Monoclinic Ba2Sr2SbBiO from first principles

This crystal was derived from Ba4SbBiO (I4mm; itself a constructed crystal) by making a 2 + 2 superlattice of Ba and Sr (110) planes (on the ordered crystal's own axes).

Structure relaxed by HSE06 in the program VASP. Relaxed separately: r2SCAN (VASP) and the machine-learned potential MACE-MPA-0.

Computing times, on virtual CPUs of a shared Intel Xeon server
Method | k-points | One run
HSE06 (VASP) | 2×2×2 | 7.3 min on 16 CPUs
r2SCAN (VASP) | 4×4×4 | 4.6 min on 12 CPUs
r2SCAN+D4 (VASP) | 4×4×4 | 8.5 min on 6 CPUs
HLE17 (VASP) | 4×4×4 | 39 min on 6 CPUs
DSH (VASP) | 2×2×2 | 6.4 min on 16 CPUs
MACE-MPA-0 | n/a | under 1 s on 1 CPU
One run is the wall time to compute the 14-atom cell from scratch, at fixed geometry with those k-points, plus any analysis of its bands, orbitals and charges, which differs between methods. One run of DSH (VASP) leaves out the run for its permittivity. Semilocal runs correct the energies, forces and stresses of HSE06 (VASP) for a coarse k-mesh, and a single run's time leaves them out.

Spin-orbit coupling is left out of the properties listed below, though the crystal holds Bi and Sb. The HSE06 k-mesh is coarse, which can put its gap about 0.05 eV off.

The crystal is monoclinic (Cm). Its primitive cell in POSCAR format:
Ba2Sr2SbBiO
1.0
-2.6523 6.7258 0
0.0012 0.0005 7.2624
9.8405 -0.0053 0.0016
O Sb Sr Ba Bi
2 2 4 4 2
Direct
0.14 0.0125 0.2799
0.6478 0.487 0.2956
0.5273 0.0031 0.0547
0.0299 0.495 0.0597
0.0031 0.009 0.0062
0.3478 0.009 0.6957
0.9104 0.2495 0.3203
0.4099 0.2495 0.3203
0.4988 0.4965 0.9976
0.8432 0.4956 0.6863
0.4122 0.7502 0.3253
0.9131 0.7502 0.3253
0.8042 0.0039 0.6085
0.3002 0.4888 0.6003

Band gap (eV): HSE06 gives 1.38, r2SCAN gives 1.17
Formation energy (eV/atom): HSE06 gives −1.646, r2SCAN gives −1.756, MACE-MPA-0 gives −1.522
Volume per atom (Å³): HSE06 gives 34.33, r2SCAN gives 34.46, MACE-MPA-0 gives 34.98
Bulk modulus (GPa): MACE-MPA-0 gives 32
Harmonic-mean electron mass (m_e): r2SCAN gives 0.242

In HSE06 the gap is direct in this ordered cell; the valence edge is mainly Bi p and Sb p; the conduction edge is mainly Sr d and Ba d. PBEsol in the program VASP disagrees on the band gap, giving 0.72 eV.

At 0 K, MACE-MPA-0 finds no imaginary vibration in a supercell of 56 atoms.